Relaxed surfaces of AlNSi4C4 (Pmn21)

Miller indices refer to the conventional cell with roughly a = 3.1 Å, b = 15.4 Å, c = 4.4 Å. A slab's termination, or an adsorbate's site, needn't be the most stable one. Unless it was free, the lattice is the bulk crystal's, which may come from another functional.

A (010) slab with O added as an adsorbate (4 Al, 16 C, 4 N, 1 O and 16 Si atoms, net moment 0.2 μB), relaxed in r2SCAN with the first 28 atoms held:
41
Lattice="3.0814 4.3669 0 -3.0814 4.3669 0 0 0 27.7567" pbc="T T F"
N 0 1.04 5.769
N 0 5.407 5.769
Al -1.541 6.32 5.919
Al 1.541 6.32 5.919
Si 0 0.025 7.213
C -1.541 3.361 7.248
C 1.541 3.361 7.248
Si 0 4.391 7.213
C 0 1.152 8.767
Si -1.541 2.247 8.792
Si 1.541 2.247 8.792
C 0 5.519 8.767
Si 0 0.068 10.314
C -1.541 3.343 10.324
C 1.541 3.343 10.324
Si 0 4.435 10.314
C 0 1.158 11.857
Si -1.541 2.249 11.861
Si 1.541 2.249 11.861
C 0 5.525 11.857
Si 0 0.066 13.395
C -1.541 3.342 13.4
C 1.541 3.342 13.4
Si 0 4.433 13.395
C 0 1.159 14.933
Si -1.541 2.251 14.943
Si 1.541 2.251 14.943
C 0 5.526 14.933
Si -0.018 0.081 16.497
C 1.54 3.332 16.457
C -1.54 3.358 16.502
Si 0.018 4.449 16.497
C -0.026 1.209 17.966
Si 1.541 2.2 18.015
C 0.026 5.576 17.966
Si -1.541 2.307 18.164
N 1.54 3.113 19.417
N -1.542 3.602 19.456
Al 0.247 4.411 19.647
Al 2.835 4.411 19.648
O 1.541 5.399 20.428

A (010) slab with O added as an adsorbate (4 Al, 16 C, 4 N, 1 O and 16 Si atoms), relaxed in r2SCAN with the first 28 atoms held:
41
Lattice="3.0814 4.3669 0 -3.0814 4.3669 0 0 0 27.7567" pbc="T T F"
N 0 1.04 5.769
N 0 5.407 5.769
Al -1.541 6.32 5.919
Al 1.541 6.32 5.919
Si 0 0.025 7.213
C -1.541 3.361 7.248
C 1.541 3.361 7.248
Si 0 4.391 7.213
C 0 1.152 8.767
Si -1.541 2.247 8.792
Si 1.541 2.247 8.792
C 0 5.519 8.767
Si 0 0.068 10.314
C -1.541 3.343 10.324
C 1.541 3.343 10.324
Si 0 4.435 10.314
C 0 1.158 11.857
Si -1.541 2.249 11.861
Si 1.541 2.249 11.861
C 0 5.525 11.857
Si 0 0.066 13.395
C -1.541 3.342 13.4
C 1.541 3.342 13.4
Si 0 4.433 13.395
C 0 1.159 14.933
Si -1.541 2.251 14.943
Si 1.541 2.251 14.943
C 0 5.526 14.933
Si -0.006 0.061 16.453
C 1.537 3.328 16.485
C -1.534 3.358 16.458
Si 0.009 4.418 16.485
C -0.035 1.158 17.991
Si 1.502 2.191 18.013
Si -1.525 2.258 17.981
C 0.013 5.617 17.994
Al -0.057 8.473 19.317
N -1.588 3.226 19.42
N 1.587 3.036 19.522
O 0.218 5.397 19.451
Al 0.019 3.769 19.752

A (010) slab with O added as an adsorbate (4 Al, 16 C, 4 N, 1 O and 16 Si atoms), relaxed in r2SCAN with the first 28 atoms held:
41
Lattice="3.0814 4.3669 0 -3.0814 4.3669 0 0 0 27.7567" pbc="T T F"
N 0 1.04 5.769
N 0 5.407 5.769
Al -1.541 6.32 5.919
Al 1.541 6.32 5.919
Si 0 0.025 7.213
C -1.541 3.361 7.248
C 1.541 3.361 7.248
Si 0 4.391 7.213
C 0 1.152 8.767
Si -1.541 2.247 8.792
Si 1.541 2.247 8.792
C 0 5.519 8.767
Si 0 0.068 10.314
C -1.541 3.343 10.324
C 1.541 3.343 10.324
Si 0 4.435 10.314
C 0 1.158 11.857
Si -1.541 2.249 11.861
Si 1.541 2.249 11.861
C 0 5.525 11.857
Si 0 0.066 13.395
C -1.541 3.342 13.4
C 1.541 3.342 13.4
Si 0 4.433 13.395
C 0 1.159 14.933
Si -1.541 2.251 14.943
Si 1.541 2.251 14.943
C 0 5.526 14.933
Si -0.003 0.067 16.47
C 1.54 3.336 16.499
C -1.541 3.35 16.488
Si 0.003 4.435 16.47
C -0.028 1.175 17.992
Si -1.541 2.245 18.044
Si 1.54 2.185 18.005
C 0.028 5.543 17.992
N -1.541 3.235 19.497
Al -2.991 4.296 19.479
Al -0.093 4.299 19.48
N 1.54 3.157 19.575
O -1.541 6.228 20.355

A (010) slab (4 Al, 16 C, 4 N and 16 Si atoms), relaxed in r2SCAN with the first 28 atoms held:
40
Lattice="3.0814 4.3669 0 -3.0814 4.3669 0 0 0 27.7567" pbc="T T F"
N 0 1.04 5.769
N 0 5.407 5.769
Al -1.541 6.32 5.919
Al 1.541 6.32 5.919
Si 0 0.025 7.213
C -1.541 3.361 7.248
C 1.541 3.361 7.248
Si 0 4.391 7.213
C 0 1.152 8.767
Si -1.541 2.247 8.792
Si 1.541 2.247 8.792
C 0 5.519 8.767
Si 0 0.068 10.314
C -1.541 3.343 10.324
C 1.541 3.343 10.324
Si 0 4.435 10.314
C 0 1.158 11.857
Si -1.541 2.249 11.861
Si 1.541 2.249 11.861
C 0 5.525 11.857
Si 0 0.066 13.395
C -1.541 3.342 13.4
C 1.541 3.342 13.4
Si 0 4.433 13.395
C 0 1.159 14.933
Si -1.541 2.251 14.943
Si 1.541 2.251 14.943
C 0 5.526 14.933
Si -0.001 0.065 16.466
C -1.541 3.338 16.49
C 1.541 3.337 16.49
Si 0.001 4.431 16.466
C 0 1.179 18.009
Si -1.541 2.211 18.045
Si 1.541 2.208 18.044
C 0.001 5.546 18.009
Al 0.001 4.139 19.339
Al -0.001 8.506 19.339
N -1.54 3.228 19.487
N 1.541 3.224 19.49

A (010) slab with S added as an adsorbate (4 Al, 16 C, 4 N, 1 S and 16 Si atoms), relaxed in r2SCAN with the first 28 atoms held:
41
Lattice="3.0814 4.3669 0 -3.0814 4.3669 0 0 0 27.7567" pbc="T T F"
N 0 1.04 5.769
N 0 5.407 5.769
Al -1.541 6.32 5.919
Al 1.541 6.32 5.919
Si 0 0.025 7.213
C -1.541 3.361 7.248
C 1.541 3.361 7.248
Si 0 4.391 7.213
C 0 1.152 8.767
Si -1.541 2.247 8.792
Si 1.541 2.247 8.792
C 0 5.519 8.767
Si 0 0.068 10.314
C -1.541 3.343 10.324
C 1.541 3.343 10.324
Si 0 4.435 10.314
C 0 1.158 11.857
Si -1.541 2.249 11.861
Si 1.541 2.249 11.861
C 0 5.525 11.857
Si 0 0.066 13.395
C -1.541 3.342 13.4
C 1.541 3.342 13.4
Si 0 4.433 13.395
C 0 1.159 14.933
Si -1.541 2.251 14.943
Si 1.541 2.251 14.943
C 0 5.526 14.933
Si -0.007 0.07 16.474
C 1.54 3.342 16.483
C -1.541 3.351 16.501
Si 0.007 4.437 16.474
C 0.013 1.172 17.995
Si -1.541 2.201 17.983
Si 1.54 2.23 18.038
C -0.014 5.539 17.995
N 1.54 3.198 19.476
Al 0.126 4.323 19.526
Al 2.955 4.322 19.526
N -1.541 3.193 19.602
S 1.539 6.137 20.784

A (010) slab with S added as an adsorbate (4 Al, 16 C, 4 N, 1 S and 16 Si atoms), relaxed in r2SCAN with the first 28 atoms held:
41
Lattice="3.0814 4.3669 0 -3.0814 4.3669 0 0 0 27.7567" pbc="T T F"
N 0 1.04 5.769
N 0 5.407 5.769
Al -1.541 6.32 5.919
Al 1.541 6.32 5.919
Si 0 0.025 7.213
C -1.541 3.361 7.248
C 1.541 3.361 7.248
Si 0 4.391 7.213
C 0 1.152 8.767
Si -1.541 2.247 8.792
Si 1.541 2.247 8.792
C 0 5.519 8.767
Si 0 0.068 10.314
C -1.541 3.343 10.324
C 1.541 3.343 10.324
Si 0 4.435 10.314
C 0 1.158 11.857
Si -1.541 2.249 11.861
Si 1.541 2.249 11.861
C 0 5.525 11.857
Si 0 0.066 13.395
C -1.541 3.342 13.4
C 1.541 3.342 13.4
Si 0 4.433 13.395
C 0 1.159 14.933
Si -1.541 2.251 14.943
Si 1.541 2.251 14.943
C 0 5.526 14.933
Si -0.003 0.065 16.475
C -1.541 3.347 16.482
C 1.54 3.339 16.486
Si 0.002 4.432 16.475
C -0.014 1.19 18.003
Si -1.541 2.258 18.046
C 0.013 5.557 18.003
Si -1.542 6.524 17.961
N 1.54 3.298 19.286
Al 0.032 8.626 19.45
N -1.541 3.272 19.469
Al -0.033 4.26 19.452
S 1.542 3.653 21.086
